Relaxed crystal structures

MgGe2Se5 (I4/mmm), relaxed in r2SCAN+rVV10:
{"group": "I4/mmm", "cell": {"a": 3.83, "c": 23.443}, "sites": [["Mg", "2a", 0, 0, 0], ["Ge", "4e", 0, 0, 0.3771], ["Se", "2b", 0, 0, 0.5], ["Se", "4e", 0, 0, 0.1145], ["Se", "4e", 0, 0, 0.2596]]}

MgGe2Se5 (I-42d), relaxed in r2SCAN+rVV10:
{"group": "I-42d", "cell": {"a": 5.943, "c": 48.896}, "sites": [["Mg", "4a", 0, 0, 0], ["Mg", "4b", 0, 0, 0.5], ["Ge", "8c", 0, 0, 0.1963], ["Ge", "8c", 0, 0, 0.3991], ["Se", "16e", 0.2419, 0.2524, 0.03], ["Se", "16e", 0.242, 0.7435, 0.0784], ["Se", "8d", 0.2616, 0.25, 0.125]]}

MgGe2Se5 (C2/m), relaxed in r2SCAN+rVV10:
{"group": "C2/m", "cell": {"a": 6.848, "b": 18.703, "c": 6.693, "beta": 69.7}, "sites": [["Mg", "4g", 0, 0.2045, 0], ["Ge", "8j", 0.3601, 0.1015, 0.3481], ["Se", "8j", 0.2248, 0.2029, 0.2488], ["Se", "8j", 0.7292, 0.0972, 0.2701], ["Se", "4i", 0.2283, 0, 0.2224]]}

MgGe2Se5 (Cmcm), relaxed in r2SCAN+rVV10:
{"group": "Cmcm", "cell": {"a": 3.719, "b": 12.429, "c": 18.503}, "sites": [["Mg", "4a", 0, 0, 0], ["Ge", "8f", 0, 0.5375, 0.1501], ["Se", "8f", 0, 0.6407, 0.0466], ["Se", "8f", 0, 0.9117, 0.1449], ["Se", "4c", 0, 0.6543, 0.25]]}

MgGe2Se5 (C2), relaxed in r2SCAN+rVV10:
{"group": "C2", "cell": {"a": 128.702, "b": 5.544, "c": 5.54, "beta": 90.23}, "sites": [["Se", "2a", 0, 0, 0], ["Se", "2b", 0, 0.5206, 0.5], ["Ge", "4c", 0.0099, 0.2603, 0.2509], ["Ge", "4c", 0.0296, 0.7603, 0.2527], ["Ge", "4c", 0.0493, 0.7603, 0.7545], ["Ge", "4c", 0.069, 0.2603, 0.7562], ["Ge", "4c", 0.0887, 0.2603, 0.258], ["Ge", "4c", 0.1084, 0.7603, 0.2598], ["Ge", "4c", 0.1281, 0.7604, 0.7616], ["Ge", "4c", 0.1478, 0.2609, 0.7626], ["Ge", "4c", 0.1677, 0.2582, 0.2677], ["Ge", "4c", 0.1878, 0.7784, 0.2991], ["Se", "4c", 0.0197, 0.0103, 0.5122], ["Se", "4c", 0.0197, 0.5103, -0.0086], ["Se", "4c", 0.0394, 0.0206, 0.0036], ["Se", "4c", 0.0394, 0.5, 0.5036], ["Se", "4c", 0.0591, 0.0103, 0.4949], ["Se", "4c", 0.0591, 0.5103, 0.0157], ["Se", "4c", 0.0788, 0, 0.0071], ["Se", "4c", 0.0788, 0.5206, 0.5071], ["Se", "4c", 0.0985, 0.0103, 0.5193], ["Se", "4c", 0.0985, 0.5103, -0.0015], ["Se", "4c", 0.1183, 0.0207, 0.0108], ["Se", "4c", 0.1183, 0.5, 0.5106], ["Se", "4c", 0.138, 0.0098, 0.5023], ["Se", "4c", 0.138, 0.5105, 0.0225], ["Se", "4c", 0.1576, 0.0014, 0.0169], ["Se", "4c", 0.1577, 0.5203, 0.513], ["Se", "4c", 0.1768, 0.0116, 0.5467], ["Se", "4c", 0.1773, 0.533, 0.0212], ["Se", "4c", 0.1971, -0.062, -0.0312], ["Se", "4c", 0.1976, 0.4615, 0.4693], ["Mg", "4c", 0.1983, 0.4172, 0.9563], ["Se", "4c", 0.2182, -0.0098, 0.5051], ["Se", "4c", 0.2185, 0.4676, -0.0101], ["Mg", "4c", 0.2187, -0.0342, 0.0118], ["Mg", "4c", 0.2189, 0.498, 0.4897], ["Se", "4c", 0.2395, -0.0282, 0.0025], ["Se", "4c", 0.2397, 0.4836, 0.4946], ["Mg", "4c", 0.2389, -0.0143, 0.5038], ["Mg", "4c", 0.2397, 0.4701, -0.0067]]}

MgGe2Se5 (Pnma), relaxed in r2SCAN+rVV10:
{"group": "Pnma", "cell": {"a": 18.148, "b": 3.731, "c": 12.359}, "sites": [["Mg", "4c", 0.9441, 0.75, 0.1274], ["Ge", "4c", 0.8541, 0.25, 0.3152], ["Ge", "4c", 0.151, 0.25, 0.2146], ["Se", "4c", 0.0474, 0.25, 0.1004], ["Se", "4c", 0.8408, 0.25, 0.1301], ["Se", "4c", 0.9331, 0.75, 0.3667], ["Se", "4c", 0.7451, 0.25, 0.4178], ["Se", "4c", 0.1508, 0.75, 0.3362]]}

MgGe2Se5 (P21), relaxed in r2SCAN+rVV10:
{"group": "P2_1", "cell": {"a": 7.913, "b": 6.293, "c": 32.978, "beta": 89.91}, "sites": [["Mg", "2a", 0.2555, 0.25, 0.9912], ["Mg", "2a", -0.0053, 0.7264, 0.9045], ["Mg", "2a", 0.5151, 0.75, 0.8973], ["Mg", "2a", 0.3244, 0.7466, 0.796], ["Ge", "2a", 0.7514, 0.3423, 0.9335], ["Ge", "2a", 0.2781, 0.1633, 0.8602], ["Ge", "2a", -0.0033, 0.1508, 0.7584], ["Ge", "2a", 0.7432, 0.6471, 0.73], ["Ge", "2a", 0.2717, 0.1451, 0.6597], ["Ge", "2a", 0.5244, 0.6406, 0.6312], ["Ge", "2a", 0.0168, 0.1522, 0.5642], ["Ge", "2a", 0.7781, 0.6474, 0.5349], ["Se", "2a", 0.2635, 0.0212, 0.5323], ["Se", "2a", 0.7556, 0.0252, 0.5394], ["Se", "2a", 0.0278, 0.5304, 0.5662], ["Se", "2a", 0.522, 0.5177, 0.563], ["Se", "2a", 0.0205, 0.012, 0.6312], ["Se", "2a", 0.5298, 0.0226, 0.6341], ["Se", "2a", 0.2622, 0.5223, 0.6574], ["Se", "2a", 0.7774, 0.5272, 0.6613], ["Se", "2a", 0.2502, 0.0223, 0.7289], ["Se", "2a", 0.7399, 0.0289, 0.7323], ["Se", "2a", 0.0159, 0.5245, 0.7542], ["Se", "2a", 0.5168, 0.4853, 0.7591], ["Se", "2a", 0.0394, -0.0003, 0.8246], ["Se", "2a", 0.5193, 0.0185, 0.8316], ["Se", "2a", 0.2531, 0.5324, 0.8627], ["Se", "2a", 0.7609, 0.4935, 0.8686], ["Se", "2a", 0.2436, -0.0025, 0.924], ["Se", "2a", 0.7504, -0.0287, 0.937], ["Se", "2a", 0.9807, 0.4936, 0.9706], ["Se", "2a", 0.5161, 0.5027, 0.9668]]}

GeSe2 (Pna21), relaxed in r2SCAN+rVV10:
{"group": "Pna2_1", "cell": {"a": 6.352, "b": 8.083, "c": 6.24}, "sites": [["Ge", "4a", 0.0765, 0.1238, 0], ["Se", "4a", 0.0604, 0.1316, 0.3814], ["Se", "4a", 0.0724, 0.628, 0.3692]]}

MgGe2Se5 (C2221), relaxed in r2SCAN+rVV10:
{"group": "C222_1", "cell": {"a": 130.603, "b": 5.54, "c": 5.545}, "sites": [["Ge", "4a", 0.0097, 0, 0], ["Ge", "4a", 0.5291, 0, 0], ["Ge", "4a", 0.4515, 0, 0], ["Ge", "4a", 0.932, 0, 0], ["Ge", "4a", 0.0874, 0, 0], ["Ge", "4a", 0.6068, 0, 0], ["Ge", "4a", 0.3738, 0, 0], ["Ge", "4a", 0.8544, 0, 0], ["Ge", "4a", 0.1653, 0, 0], ["Ge", "4a", 0.6878, 0, 0], ["Mg", "4a", 0.8135, 0, 0], ["Se", "4b", 0, 0.2605, 0.25], ["Se", "8c", 0.0194, 0.75, 0.2604], ["Se", "8c", 0.0389, 0.2395, 0.2499], ["Se", "8c", 0.0583, 0.7499, 0.2396], ["Se", "8c", 0.0777, 0.2606, 0.2502], ["Se", "8c", 0.0971, 0.7502, 0.2604], ["Se", "8c", 0.1166, 0.2393, 0.2497], ["Se", "8c", 0.136, 0.7491, 0.2398], ["Se", "8c", 0.1554, 0.2589, 0.2498], ["Se", "8c", 0.1745, 0.7208, 0.246], ["Se", "8c", 0.1974, 0.2668, 0.2485], ["Se", "8c", 0.2185, 0.757, 0.2558], ["Mg", "8c", 0.2198, 0.2573, 0.2429], ["Se", "8c", 0.24, 0.2537, 0.2469], ["Mg", "8c", 0.2391, 0.7545, 0.2541]]}

MgGe2Se5 (P-1), relaxed in r2SCAN+rVV10:
{"group": "P-1", "cell": {"a": 7.81, "b": 7.809, "c": 15.794, "alpha": 84.48, "beta": 101.75, "gamma": 119.47}, "sites": [["Mg", "1a", 0, 0, 0], ["Mg", "1d", 0.5, 0, 0], ["Mg", "1c", 0, 0.5, 0], ["Mg", "1e", 0.5, 0.5, 0], ["Ge", "2i", 0.3999, 0.1695, 0.1596], ["Ge", "2i", 0.7692, 0.843, 0.2449], ["Ge", "2i", 0.191, 0.0312, 0.3566], ["Ge", "2i", 0.5686, 0.6881, 0.4434], ["Se", "2i", 0.2133, 0.3317, 0.0977], ["Se", "2i", 0.2163, 0.8463, 0.1004], ["Se", "2i", 0.7037, 0.3291, 0.1056], ["Se", "2i", 0.7037, 0.8323, 0.0938], ["Se", "2i", 0.5062, 0.2013, 0.31], ["Se", "2i", 0.9805, 0.1688, 0.2998], ["Se", "2i", 0.4581, 0.6789, 0.2926], ["Se", "2i", 0.98, 0.7047, 0.3045], ["Se", "2i", 0.2434, 0.9826, 0.5073], ["Se", "2i", 0.2672, 0.4985, 0.4987]]}

MgGe2Se5 (C2221), relaxed in r2SCAN+rVV10:
{"group": "C222_1", "cell": {"a": 124.404, "b": 5.866, "c": 5.892}, "sites": [["Ge", "4a", 0.0095, 0, 0], ["Ge", "4a", 0.5285, 0, 0], ["Ge", "4a", 0.4525, 0, 0], ["Ge", "4a", 0.9334, 0, 0], ["Ge", "4a", 0.0856, 0, 0], ["Ge", "4a", 0.6046, 0, 0], ["Ge", "4a", 0.3764, 0, 0], ["Ge", "4a", 0.8573, 0, 0], ["Ge", "4a", 0.1618, 0, 0], ["Ge", "4a", 0.6807, 0, 0], ["Mg", "4a", 0.2015, 0, 0], ["Mg", "4a", 0.2978, 0, 0], ["Mg", "4a", 0.7257, 0, 0], ["Mg", "4a", 0.7738, 0, 0], ["Mg", "4a", 0.2499, 0, 0], ["Se", "4b", 0, 0.2438, 0.25], ["Se", "8c", 0.019, 0.75, 0.2429], ["Se", "8c", 0.038, 0.2562, 0.25], ["Se", "8c", 0.0571, 0.75, 0.2571], ["Se", "8c", 0.0761, 0.2438, 0.25], ["Se", "8c", 0.0951, 0.75, 0.2429], ["Se", "8c", 0.1141, 0.2562, 0.25], ["Se", "8c", 0.1332, 0.7496, 0.2573], ["Se", "8c", 0.1522, 0.2427, 0.2495], ["Se", "8c", 0.1708, 0.7422, 0.2454], ["Se", "8c", 0.1898, 0.2554, 0.2553], ["Se", "8c", 0.2139, 0.7566, 0.2508], ["Se", "8c", 0.238, 0.2527, 0.2486]]}

MgGe2Se5 (Cc), relaxed in r2SCAN+rVV10:
{"group": "Cc", "cell": {"a": 19.429, "b": 7.24, "c": 6.388, "beta": 99.68}, "sites": [["Mg", "4a", 0, 0.4104, 0.6], ["Ge", "4a", 0.1556, 0.1446, 0.4391], ["Ge", "4a", 0.3483, 0.3617, 0.4727], ["Se", "4a", 0.2283, 0.3639, 0.3158], ["Se", "4a", 0.0453, 0.2639, 0.2848], ["Se", "4a", 0.4055, 0.1133, 0.3404], ["Se", "4a", 0.1687, 0.1631, 0.8185], ["Se", "4a", 0.3685, 0.3359, 0.8516]]}

MgGe2Se5 (P2221), relaxed in r2SCAN+rVV10:
{"group": "P222_1", "cell": {"a": 5.88, "b": 24.672, "c": 5.932}, "sites": [["Mg", "2c", 0, 0.0568, 0.25], ["Mg", "2d", 0.5, 0.9368, 0.25], ["Ge", "2c", 0, 0.4525, 0.25], ["Ge", "2c", 0, 0.8338, 0.25], ["Ge", "2d", 0.5, 0.3567, 0.25], ["Ge", "2d", 0.5, 0.7388, 0.25], ["Se", "2a", 0.7365, 0, 0], ["Se", "2b", 0.2429, 0.5, 0], ["Se", "4e", 0.2414, 0.1204, 0.0059], ["Se", "4e", 0.2431, 0.2156, 0.5065], ["Se", "4e", 0.2497, 0.4045, 0.491], ["Se", "4e", 0.2581, 0.3091, 0.9995]]}
